Relaxed surfaces of LiVMo2S6 (P63/mcm)

Miller indices refer to the conventional cell with roughly a = 5.6 Å, c = 12.8 Å. A slab's termination, or an adsorbate's site, needn't be the most stable one. Unless it was free, the lattice is the bulk crystal's, which may come from another functional.

A (0001) slab (4 Li, 8 Mo, 24 S and 4 V atoms), relaxed in r2SCAN:
40
Lattice="5.5356 0 0 0 9.5879 0 0 0 27.9192" pbc="T T F"
Li 5.519 0 7.662
S 1.827 0 9.099
S 4.62 1.598 9.106
S 1.866 3.243 9.104
S 4.58 4.794 9.108
S 1.866 6.345 9.104
S 4.62 7.99 9.106
V 5.529 0 10.618
Mo 2.757 1.608 10.624
Mo 0.01 3.206 10.629
V 2.774 4.794 10.622
Mo 0.01 6.382 10.629
Mo 2.757 7.98 10.624
S 1.805 0 12.135
S 4.627 1.571 12.135
S 1.865 3.227 12.15
S 1.865 6.361 12.15
S 4.627 8.017 12.135
S 4.586 4.794 12.151
Li 5.521 0 13.952
Li 2.783 4.794 13.968
S 3.717 0 15.768
S 0.902 1.567 15.769
S 3.676 3.223 15.784
S 0.963 4.794 15.784
S 3.676 6.364 15.784
S 0.902 8.021 15.769
V 5.529 0 17.297
Mo 2.757 1.588 17.29
Mo 0.011 3.186 17.296
V 2.774 4.794 17.302
Mo 0.011 6.402 17.296
Mo 2.757 8 17.29
S 3.724 0 18.811
S 0.902 1.551 18.816
S 3.684 3.196 18.813
S 0.941 4.794 18.82
S 3.684 6.392 18.813
S 0.902 8.037 18.816
Li 2.785 4.794 20.257

A (11-23) slab (10 Li, 20 Mo, 60 S and 10 V atoms), relaxed in r2SCAN with the first 37 atoms held:
100
Lattice="9.5879 0 0 4.7939 15.7124 0 0 0 25.7495" pbc="T T F"
S 9.588 5.237 10.831
S 3.224 5.263 10.79
S 6.364 5.263 10.79
V 4.794 7.031 10.823
Mo 7.99 7.031 10.823
Mo 11.186 7.031 10.823
Li 9.588 2.737 11.41
S 3.224 0.211 12.031
S 6.364 0.211 12.031
S 9.588 0.237 11.989
Mo 6.392 14.156 11.998
V 9.588 14.156 11.998
Mo 12.784 14.156 11.998
S 3.224 7.841 12.395
S 6.364 7.841 12.395
S 9.588 7.815 12.436
Li 4.794 9.862 12.585
S 9.588 11.909 12.734
S 6.364 11.883 12.776
S 12.812 11.883 12.776
S 1.57 3.8 13.14
S 8.018 3.8 13.14
S 4.794 3.774 13.181
Mo 3.196 5.568 13.173
Mo 6.392 5.568 13.173
V 9.588 5.568 13.173
Li 4.794 1.274 13.76
V 4.794 12.693 14.347
Mo 7.99 12.693 14.347
Mo 11.186 12.693 14.347
S 9.588 14.487 14.339
S 6.364 14.461 14.38
S 12.812 14.461 14.38
S 8.018 6.378 14.745
S 11.158 6.378 14.745
S 4.794 6.352 14.786
Li 9.588 8.399 14.935
S 9.588 2.167 5.807
S 3.118 2.717 6.846
S 6.47 2.717 6.846
S 3.137 10.016 6.938
S 6.451 10.016 6.938
S 9.588 9.712 7.072
Mo 1.276 1.295 7.522
Mo 8.312 1.295 7.522
V 4.794 1.541 7.568
S 9.588 15.028 7.903
S 6.366 14.804 8.02
S 12.81 14.804 8.02
S 4.794 6.941 8.35
S 8.029 6.744 8.371
S 11.147 6.744 8.371
Mo 2.98 8.597 8.549
Mo 6.608 8.597 8.549
Li 4.794 11.321 8.463
V 9.588 8.486 8.711
Li 4.794 4.35 8.778
Mo 8.004 15.685 9.642
Mo 11.171 15.685 9.642
S 1.545 1.754 9.748
S 8.043 1.754 9.748
V 4.794 15.599 9.683
S 4.794 1.845 9.762
S 4.794 9.376 10.015
S 8.021 9.413 10.204
S 11.155 9.413 10.204
Li 9.588 11.424 10.233
S 4.794 13.356 10.367
S 8.027 13.391 10.388
S 11.149 13.391 10.388
S 8.017 10.339 15.016
S 11.159 10.339 15.016
S 4.794 10.373 15.183
S 3.231 2.261 15.35
S 6.356 2.261 15.35
S 9.588 2.199 15.361
Mo 1.585 4.055 15.517
V 4.794 4.11 15.471
Mo 8.002 4.055 15.517
Li 4.794 15.415 16.449
V 9.588 11.276 16.493
Li 4.794 8.374 16.663
Mo 6.578 11.159 16.658
Mo 12.598 11.159 16.658
S 4.794 12.833 16.828
S 8.032 13.023 16.798
S 11.144 13.023 16.798
S 3.243 4.851 17.164
S 6.345 4.851 17.164
S 9.588 4.679 17.27
V 9.588 2.437 17.554
Mo 3.547 2.611 17.569
Mo 6.041 2.611 17.569
Li 9.588 15.027 17.806
S 1.656 1.181 18.211
S 7.932 1.181 18.211
S 3.186 9.71 18.24
S 6.402 9.71 18.24
S 9.588 10.098 18.162
S 4.794 1.399 19.157

A (11-23) slab (10 Li, 20 Mo, 60 S and 10 V atoms), relaxed in r2SCAN with the first 40 atoms held:
100
Lattice="9.5879 0 0 4.7939 15.7124 0 0 0 26.3287" pbc="T T F"
Li 9.588 2.737 11.005
S 3.224 0.211 11.625
S 6.364 0.211 11.625
S 9.588 0.237 11.584
Mo 6.392 14.156 11.592
V 9.588 14.156 11.592
Mo 12.784 14.156 11.592
S 3.224 7.841 11.989
S 6.364 7.841 11.989
S 9.588 7.815 12.031
Li 4.794 9.862 12.18
S 9.588 11.909 12.329
S 6.364 11.883 12.37
S 12.812 11.883 12.37
S 1.57 3.8 12.734
S 8.018 3.8 12.734
S 4.794 3.774 12.776
Mo 3.196 5.568 12.767
Mo 6.392 5.568 12.767
V 9.588 5.568 12.767
Li 4.794 1.274 13.355
V 4.794 12.693 13.942
Mo 7.99 12.693 13.942
Mo 11.186 12.693 13.942
S 9.588 14.487 13.934
S 6.364 14.461 13.975
S 12.812 14.461 13.975
S 8.018 6.378 14.339
S 11.158 6.378 14.339
S 4.794 6.352 14.38
Li 9.588 8.399 14.53
S 4.794 10.446 14.679
S 8.018 10.42 14.72
S 11.158 10.42 14.72
S 3.224 2.337 15.084
S 6.364 2.337 15.084
S 9.588 2.312 15.125
Mo 1.598 4.105 15.117
V 4.794 4.105 15.117
Mo 7.99 4.105 15.117
S 8.171 9.498 6.621
S 4.703 9.625 6.568
Li 4.798 13.147 7.539
S 6.378 14.914 7.643
S 12.801 14.914 7.643
S 9.589 14.892 7.654
S 11.179 6.893 7.912
S 4.848 6.655 8.076
S 7.954 6.677 8.052
Mo 3.428 8.513 8.094
Mo 6.362 8.516 8.09
V 9.375 8.46 8.132
Li 4.77 4.048 8.9
V 4.795 15.697 9.225
Mo 7.998 15.673 9.231
Mo 11.18 15.679 9.23
S 1.572 1.726 9.257
S 8.018 1.729 9.257
S 4.793 1.753 9.315
S 11.164 9.385 9.455
S 7.956 9.325 9.721
S 4.851 9.312 9.751
Li 9.622 11.451 9.878
S 4.794 13.417 9.958
S 8.014 13.383 9.998
S 11.165 13.391 9.996
S 3.193 5.295 10.373
S 6.365 5.255 10.401
S 9.615 5.265 10.409
V 4.801 7.031 10.429
Mo 7.982 7.027 10.433
Mo 11.184 7.081 10.383
Li 5.023 15.556 15.655
Mo 6.391 11.208 16.328
V 9.588 11.242 16.285
Mo 12.78 11.209 16.328
S 4.791 13.004 16.281
S 7.999 12.996 16.306
S 11.172 13.002 16.308
S 3.262 4.929 16.684
Li 4.792 6.928 16.696
S 6.344 4.91 16.775
S 9.597 4.905 16.758
S 9.587 8.935 17.042
S 3.201 8.901 17.165
S 6.383 8.899 17.166
Mo 6.311 2.663 17.348
S 1.502 0.876 17.416
Mo 3.197 2.661 17.402
V 9.709 2.714 17.424
Li 9.546 14.281 17.717
S 4.795 1.063 18.015
Mo 8.071 9.923 18.516
Mo 11.102 9.923 18.517
V 4.791 9.965 18.478
S 9.586 11.705 18.652
S 6.391 11.601 18.753
S 12.781 11.602 18.751
S 8.009 2.437 18.864
S 1.714 3.493 18.96

A (11-22) slab (8 Li, 16 Mo, 48 S and 8 V atoms), relaxed in r2SCAN with the first 32 atoms held:
80
Lattice="9.5879 0 0 0 14.4422 0 0 0 24.8056" pbc="T T F"
S 1.57 2.708 11.01
S 4.794 2.727 10.966
S 8.018 2.708 11.01
V 0 0.958 11.266
Mo 3.196 0.958 11.266
Mo 6.392 0.958 11.266
Mo 1.598 8.179 11.266
V 4.794 8.179 11.266
Mo 7.99 8.179 11.266
S 3.224 6.43 11.521
S 6.364 6.43 11.521
S 0 6.411 11.566
S 0 13.303 12.358
S 3.224 13.285 12.403
S 6.364 13.285 12.403
Li 0 4.039 12.544
Li 4.794 11.26 12.544
S 0 9.216 12.73
S 3.224 9.234 12.685
S 6.364 9.234 12.685
S 0 1.666 13.522
S 3.224 1.647 13.567
S 6.364 1.647 13.567
V 0 7.119 13.822
Mo 3.196 7.119 13.822
Mo 6.392 7.119 13.822
Mo 1.598 14.34 13.822
V 4.794 14.34 13.822
Mo 7.99 14.34 13.822
S 1.57 5.369 14.077
S 4.794 5.35 14.122
S 8.018 5.369 14.077
S 6.509 10.16 6.927
S 0.038 10.112 6.978
S 3.296 10.62 7.028
S 3.103 0.931 7.342
S 6.376 2.056 7.312
S 9.574 3.556 8.042
Li 3.387 13.018 7.952
S 3.266 3.764 8.419
V 4.671 1.935 8.761
Mo 1.559 2.024 8.788
Mo 8.078 2.016 8.84
S 1.612 7.627 8.846
Mo 3.362 9.338 8.774
Mo 6.309 9.262 8.828
V 9.451 9.251 8.813
S 4.789 7.453 8.876
S 7.987 7.498 8.887
Li 1.529 5.171 9.54
S 1.531 14.328 9.84
S 4.792 14.332 9.785
S 8.041 14.333 9.765
Li 4.694 5.082 10.015
S 1.587 10.341 10.078
Li 0.002 12.316 10.115
S 4.813 10.419 10.223
S 7.987 10.385 10.168
S 1.561 12.17 14.803
Li 9.509 10.193 14.954
S 4.723 12.246 15.064
S 8.046 12.216 15.086
S 8.021 8.223 15.334
S 1.568 8.258 15.31
S 4.78 8.142 15.396
Li 4.292 3.102 15.568
S 1.55 0.802 16.034
S 4.714 0.582 16.174
S 8.051 0.579 16.191
V 4.731 6.051 16.225
Mo 8.387 6.141 16.209
Mo 1.283 6.168 16.207
V 0.225 13.394 16.219
Mo 2.912 13.364 16.283
Mo 6.393 13.314 16.42
S 3.121 4.839 17.102
S 6.409 5.292 17.313
S 0.039 5.454 18.021
S 1.495 12.616 17.959
S 6.412 12.527 18.379

A (11-22) slab (8 Li, 16 Mo, 48 S and 8 V atoms), relaxed in r2SCAN with the first 32 atoms held:
80
Lattice="9.5879 0 0 0 14.4422 0 0 0 24.6646" pbc="T T F"
S 0 3.788 10.825
S 3.224 3.769 10.869
S 6.364 3.769 10.869
Mo 1.598 2.019 11.125
V 4.794 2.019 11.125
Mo 7.99 2.019 11.125
V 0 9.24 11.125
Mo 3.196 9.24 11.125
Mo 6.392 9.24 11.125
S 1.57 7.491 11.38
S 4.794 7.472 11.425
S 8.018 7.491 11.38
S 4.794 14.364 12.217
S 1.57 14.346 12.262
S 8.018 14.346 12.262
Li 4.794 5.099 12.403
Li 0 12.32 12.403
S 1.57 10.295 12.544
S 8.018 10.295 12.544
S 4.794 10.277 12.589
S 1.57 2.708 13.426
S 4.794 2.727 13.381
S 8.018 2.708 13.426
V 0 0.958 13.681
Mo 3.196 0.958 13.681
Mo 6.392 0.958 13.681
Mo 1.598 8.179 13.681
V 4.794 8.179 13.681
Mo 7.99 8.179 13.681
S 3.224 6.43 13.936
S 6.364 6.43 13.936
S 0 6.411 13.981
S 4.794 11.059 6.788
S 1.546 11.446 6.828
S 8.041 11.446 6.828
S 4.794 4.044 7.029
S 1.639 4.223 7.799
S 7.949 4.223 7.799
Li 4.794 6.404 8.066
Li 0 13.048 8.12
V 0 3.141 8.713
S 0 8.466 8.737
S 3.193 8.568 8.739
S 6.395 8.568 8.739
Mo 1.479 10.307 8.653
V 4.794 10.271 8.654
Mo 8.109 10.307 8.653
Mo 3.546 3.046 8.754
Mo 6.042 3.046 8.754
S 0 1.005 9.511
S 3.23 0.928 9.599
S 6.358 0.928 9.599
Li 0 6.111 9.798
S 3.203 11.395 9.949
S 6.385 11.395 9.949
Li 4.794 13.377 9.991
S 0 11.459 10.06
S 0 13.166 14.799
Li 4.794 11.339 14.851
S 3.192 13.257 14.889
S 6.396 13.257 14.889
Li 0 4.089 15.038
S 3.223 9.315 15.171
S 6.365 9.315 15.171
S 0 9.191 15.26
S 3.195 1.646 16.05
S 6.393 1.646 16.05
S 0 1.778 16.058
V 0 7.093 16.089
Mo 3.53 7.238 16.064
Mo 6.058 7.238 16.064
Mo 1.457 14.38 16.183
V 4.794 14.41 16.162
Mo 8.131 14.38 16.183
S 1.656 6.072 17.032
S 7.932 6.072 17.032
S 4.794 6.613 17.886
S 4.794 13.603 18.017
S 1.585 13.567 18.12
S 8.003 13.567 18.12

A (10-14) slab (8 Li, 16 Mo, 48 S and 8 V atoms), relaxed in r2SCAN:
80
Lattice="5.5356 0 0 0 23.359 0 0 0 25.2856" pbc="T T F"
S 1.882 5.351 7.268
S 3.654 17.031 7.268
S 1.974 1.402 7.392
S 3.561 13.081 7.392
Mo 2.683 3.502 8.088
Mo 2.853 15.181 8.088
S 0.761 11.631 8.248
S 4.775 23.311 8.248
S 4.825 3.97 8.589
S 0.711 15.649 8.589
Li 2.355 7.261 8.763
Li 3.181 18.941 8.763
V 0.211 1.933 8.902
V 5.325 13.613 8.902
S 3.529 10.2 9.147
S 2.006 21.88 9.147
Mo 2.921 0.733 9.568
Mo 2.615 12.412 9.568
S 0.831 8.826 10.021
S 4.704 20.506 10.021
S 1.965 2.925 10.177
S 3.57 14.604 10.177
Mo 5.426 11.005 10.416
Mo 0.109 22.685 10.416
S 4.753 1.49 10.932
S 3.552 7.521 10.915
S 0.782 13.169 10.932
S 1.983 19.201 10.915
Li 5.397 3.887 11.242
Li 0.138 15.567 11.242
V 2.646 9.669 11.286
V 2.889 21.349 11.286
S 1.982 0.119 11.693
S 3.553 11.798 11.693
S 0.792 6.148 11.854
S 4.743 17.828 11.854
Mo 5.419 8.338 12.189
Mo 0.117 20.018 12.189
S 0.844 10.491 12.56
S 4.692 22.17 12.56
S 3.612 4.871 12.725
S 1.924 16.55 12.725
Mo 2.651 7.023 13.097
Mo 2.884 18.703 13.097
S 3.56 9.213 13.432
S 1.976 20.893 13.432
S 0.785 3.563 13.592
S 4.75 15.243 13.592
V 5.414 5.692 13.999
Li 2.63 11.474 14.044
V 0.121 17.372 13.999
Li 2.906 23.154 14.044
S 3.55 2.192 14.354
S 0.785 7.84 14.37
S 1.986 13.872 14.354
S 4.751 19.52 14.37
Mo 2.658 4.356 14.87
Mo 2.877 16.036 14.87
S 0.803 0.757 15.109
S 4.733 12.437 15.109
S 3.599 6.535 15.265
S 1.937 18.215 15.265
Mo 5.382 2.949 15.717
Mo 0.153 14.629 15.717
S 0.762 5.161 16.138
S 4.774 16.841 16.138
V 2.557 1.749 16.383
V 2.978 13.428 16.383
Li 5.123 8.1 16.523
Li 0.413 19.78 16.523
S 2.057 11.392 16.697
S 3.479 23.071 16.697
S 3.529 3.73 17.037
S 2.007 15.41 17.037
Mo 0.085 0.18 17.198
Mo 5.45 11.86 17.198
S 0.793 2.28 17.894
S 4.742 13.96 17.894
S 4.65 10.01 18.018
S 0.886 21.69 18.018

A (10-12) slab (6 Li, 12 Mo, 36 S and 6 V atoms), relaxed in r2SCAN:
60
Lattice="5.5356 0 0 0 16.4275 0 0 0 26.2581" pbc="T T F"
S 3.405 8.525 6.542
S 4.818 0.31 7.349
S 0.942 5.98 7.452
V 5.265 7.836 7.466
S 1.881 14.19 7.865
Mo 2.965 7.211 8.441
S 3.676 5.029 8.809
Mo 0.161 15.395 8.778
S 4.644 13.231 9.146
S 0.908 8.585 9.212
Li 3.895 1.444 9.47
Li 0.046 10.93 9.542
Mo 5.512 6.299 9.749
S 1.823 0.229 9.793
S 0.929 4.138 10.116
Mo 2.749 14.423 10.078
S 1.855 12.249 10.49
S 3.662 7.59 10.629
S 4.623 15.671 10.922
V 2.719 5.39 10.982
S 3.645 3.244 11.358
V 0.041 13.488 11.362
S 4.655 11.347 11.748
S 0.932 6.62 11.913
Mo 5.513 4.448 12.299
S 1.839 14.714 12.278
S 0.866 2.256 12.742
Mo 2.799 12.562 12.677
S 3.64 5.686 13.149
Li 2.768 8.034 13.129
S 1.896 10.381 13.11
Li 0 16.247 13.129
S 4.67 13.811 13.516
Mo 2.736 3.505 13.581
S 3.696 1.353 13.98
Mo 0.023 11.619 13.959
S 4.603 9.447 14.346
S 0.88 4.72 14.51
V 5.495 2.579 14.896
S 1.89 12.823 14.9
S 0.912 0.396 15.337
V 2.816 10.677 15.277
S 1.874 8.477 15.629
S 3.681 3.818 15.768
S 4.607 11.929 16.142
Mo 2.786 1.644 16.18
Mo 0.024 9.768 16.509
S 3.712 15.838 16.465
Li 5.489 5.137 16.716
Li 1.641 14.623 16.788
S 4.627 7.483 17.046
S 0.891 2.836 17.112
S 1.86 11.038 17.45
Mo 5.374 0.672 17.481
Mo 2.571 8.856 17.817
S 3.654 1.878 18.393
V 0.27 8.232 18.792
S 4.594 10.088 18.806
S 0.718 15.757 18.91
S 2.131 7.542 19.716

A (10-13) slab (8 Li, 16 Mo, 48 S and 8 V atoms), relaxed in r2SCAN with the first 33 atoms held:
80
Lattice="5.5356 0 0 2.7678 19.6156 0 0 0 27.1489" pbc="T T F"
S 1.813 10.306 11.112
Mo 2.768 12.51 11.139
S 7.397 14.735 11.146
Li 2.768 17.121 11.411
Mo 5.536 2.117 11.682
S 0.955 4.321 11.709
S 3.674 19.508 11.675
S 4.629 9.155 12.18
V 5.536 11.339 12.226
S 4.629 13.522 12.271
S 6.49 18.357 12.742
Mo 2.768 0.945 12.769
S 3.674 3.17 12.776
Li 2.768 5.556 13.041
S 1.861 7.943 13.305
Mo 2.768 10.167 13.312
S 1.813 12.371 13.339
S 3.674 17.206 13.81
S 0.906 1.957 13.901
V 2.768 19.389 13.856
S 4.581 6.791 14.372
Mo 5.536 8.996 14.399
S 4.629 11.22 14.406
Li 5.536 13.607 14.671
S 6.442 15.993 14.935
Mo 5.536 18.218 14.942
S 3.723 0.806 14.969
S 1.861 5.64 15.44
V 2.768 7.824 15.486
S 1.861 10.008 15.531
S 3.723 14.842 16.002
Mo 2.768 17.046 16.029
S 3.674 19.271 16.037
S 6.462 8.601 6.716
S 4.522 17.987 7.081
S 0.903 4.853 7.26
V 5.697 6.956 7.698
S 4.642 14.027 7.748
S 3.653 7.71 8.1
Mo 5.329 16.231 8.081
S 3.665 3.513 8.404
S 7.471 16.762 8.488
Li 2.226 0.286 8.597
Mo 2.728 5.686 8.633
S 1.892 12.729 8.878
Li 5.763 9.436 9.071
V 2.867 14.81 9.114
S 0.95 2.318 9.464
Mo 5.517 4.547 9.529
S 6.472 6.837 9.773
S 4.653 11.498 10.025
Mo 5.555 13.74 10.025
S 4.608 15.996 10.234
S 3.668 1.113 10.533
V 2.784 3.298 10.6
S 3.682 5.486 10.753
Li 5.423 2.061 16.25
S 4.638 4.411 16.378
Mo 5.526 6.626 16.572
S 4.589 8.84 16.617
S 6.518 13.528 16.984
V 5.524 15.849 17.123
S 6.427 18.032 17.179
S 1.858 3.112 17.338
Mo 2.812 5.363 17.623
S 1.892 7.622 17.695
Li 2.811 10.123 17.814
Mo 2.767 14.696 18.13
S 3.737 16.881 18.261
V 5.631 4.262 18.451
S 3.592 12.584 18.591
Li 4.719 19.217 18.652
S 4.666 6.325 18.809
S 4.707 2.287 19.029
Mo 5.633 13.48 19.083
S 6.44 15.655 19.353
Mo 2.578 2.854 19.49
S 1.856 5.03 19.867
S 1.747 1.155 20.548
S 6.413 12.155 20.555

A (10-12) slab (6 Li, 12 Mo, 36 S and 6 V atoms), relaxed in r2SCAN with the first 20 atoms held:
60
Lattice="5.5356 0 0 0 16.4275 0 0 0 25.8694" pbc="T T F"
V 2.768 5.326 11.183
V 0 13.539 11.183
S 3.674 3.176 11.571
S 4.629 11.39 11.571
S 0.955 6.559 12.069
S 1.813 14.772 12.069
Mo 0 4.393 12.48
Mo 2.768 12.607 12.48
S 0.906 2.211 12.914
S 1.861 10.425 12.914
Li 2.768 8.034 13.129
Li 0 16.247 13.129
S 3.674 5.642 13.344
S 4.629 13.856 13.344
Mo 2.768 3.46 13.778
Mo 0 11.674 13.778
S 3.723 1.295 14.189
S 4.581 9.509 14.189
S 0.906 4.677 14.687
S 1.861 12.891 14.687
S 4.902 0.235 6.677
S 3.401 8.449 6.677
S 0.937 5.965 7.606
S 1.831 14.179 7.606
V 5.256 7.836 7.656
V 3.048 16.05 7.656
Mo 2.992 7.148 8.601
Mo 5.311 15.362 8.601
S 3.704 4.972 8.992
S 4.599 13.186 8.992
S 1.815 0.319 9.4
S 0.952 8.532 9.4
Mo 0.012 6.248 9.91
Mo 2.755 14.461 9.91
S 0.974 4.094 10.286
S 1.794 12.308 10.286
Li 0.046 1.785 10.53
Li 2.722 9.999 10.53
S 3.705 7.538 10.795
S 4.598 15.752 10.795
V 5.515 2.529 15.075
V 2.789 10.743 15.075
S 0.902 0.353 15.506
S 1.866 8.567 15.506
S 3.709 3.765 15.965
S 4.595 11.979 15.965
Mo 2.782 1.587 16.367
Mo 5.521 9.801 16.367
S 4.619 7.567 16.713
S 3.684 15.781 16.713
Li 5.483 5.267 16.93
Li 2.82 13.481 16.93
S 0.902 2.801 17.277
S 1.865 11.015 17.277
Mo 5.37 0.641 17.669
Mo 2.934 8.855 17.669
S 3.676 1.886 18.572
S 4.627 10.1 18.572
S 2.042 7.704 19.207
S 0.725 15.917 19.207
